Relaxed surfaces of LuCu2Si2 (I4/mmm)

Miller indices refer to the conventional cell with roughly a = 3.9 Å, c = 10.0 Å. A slab's termination, or an adsorbate's site, needn't be the most stable one. Unless it was free, the lattice is the bulk crystal's, which may come from another functional.

A (112) slab (8 Cu, 4 Lu and 8 Si atoms), relaxed in RPBE:
20
Lattice="5.5899 0 0 0 5.773 0 0 0 23.7082" pbc="T T F"
Si 0 3.405 7.476
Cu 1.349 1.635 8.258
Cu 4.241 1.635 8.258
Lu 2.795 4.402 8.303
Si 0 5.461 8.567
Si 2.795 2.051 10.067
Cu 1.362 0.183 10.58
Cu 4.228 0.183 10.58
Lu 0 3.137 10.698
Si 2.795 4.117 11.209
Si 0 0.663 12.499
Lu 2.795 1.644 13.01
Cu 1.433 4.598 13.128
Cu 4.157 4.598 13.128
Si 0 2.729 13.642
Si 2.795 5.092 15.141
Lu 0 0.378 15.405
Cu 1.446 3.145 15.45
Cu 4.144 3.145 15.45
Si 2.795 1.375 16.232

A (112) slab with H added as an adsorbate (16 Cu, 1 H, 8 Lu and 16 Si atoms), relaxed in RPBE with the first 20 atoms held:
41
Lattice="5.5899 5.773 0 -5.5899 5.773 0 0 0 23.7082" pbc="T T F"
Si 0 3.405 6.226
Si 0 9.178 6.226
Cu -1.349 1.635 7.008
Cu 1.349 1.635 7.008
Cu -1.349 7.408 7.008
Cu 1.349 7.408 7.008
Lu -2.795 4.402 7.053
Lu 2.795 4.402 7.053
Si 0 5.461 7.317
Si 0 11.234 7.317
Si -2.795 7.824 8.817
Si 2.795 7.824 8.817
Cu -4.228 5.956 9.33
Cu -1.362 5.956 9.33
Cu 1.362 5.956 9.33
Cu 4.228 5.956 9.33
Lu 0 3.137 9.448
Lu 0 8.91 9.448
Si -2.795 4.117 9.959
Si 2.795 4.117 9.959
Si 0 6.451 11.233
Si 0 0.673 11.253
Lu -2.782 7.44 11.78
Lu 2.782 7.44 11.78
Cu -4.161 4.601 11.88
Cu -1.414 4.604 11.868
Cu 1.414 4.604 11.868
Cu 4.161 4.601 11.88
Si 0 2.731 12.415
Si 0 8.5 12.362
Si -2.782 5.127 13.842
Si 2.782 5.127 13.842
Lu 0 6.182 14.137
Lu 0 0.349 14.199
Cu -1.512 3.146 14.174
Cu 1.512 3.146 14.174
Cu -1.351 9.004 14.312
Cu 1.351 9.004 14.312
Si -2.756 7.157 14.98
Si 2.756 7.157 14.98
H 0 9.789 15.112

A (112) slab with H added as an adsorbate (16 Cu, 1 H, 8 Lu and 16 Si atoms), relaxed in RPBE with the first 20 atoms held:
41
Lattice="5.5899 5.773 0 -5.5899 5.773 0 0 0 23.7082" pbc="T T F"
Si 0 3.405 6.226
Si 0 9.178 6.226
Cu -1.349 1.635 7.008
Cu 1.349 1.635 7.008
Cu -1.349 7.408 7.008
Cu 1.349 7.408 7.008
Lu -2.795 4.402 7.053
Lu 2.795 4.402 7.053
Si 0 5.461 7.317
Si 0 11.234 7.317
Si -2.795 7.824 8.817
Si 2.795 7.824 8.817
Cu -4.228 5.956 9.33
Cu -1.362 5.956 9.33
Cu 1.362 5.956 9.33
Cu 4.228 5.956 9.33
Lu 0 3.137 9.448
Lu 0 8.91 9.448
Si -2.795 4.117 9.959
Si 2.795 4.117 9.959
Si 0.005 0.643 11.247
Si -0.005 6.416 11.247
Lu -2.795 7.416 11.764
Lu 2.795 7.433 11.753
Cu -4.15 4.564 11.894
Cu -1.44 4.564 11.894
Cu 1.458 4.606 11.906
Cu 4.132 4.606 11.906
Si 0.018 2.715 12.384
Si -0.018 8.488 12.384
Si -2.795 5.058 13.923
Si 2.795 5.018 13.962
Lu 0.036 0.337 14.128
Lu -0.036 6.11 14.128
Cu -1.44 3.118 14.184
Cu 1.421 3.1 14.238
Cu -1.421 8.873 14.238
Cu 1.44 8.891 14.184
Si -2.795 7.112 15.014
Si 2.795 7.131 15.014
H 2.795 6.941 16.514
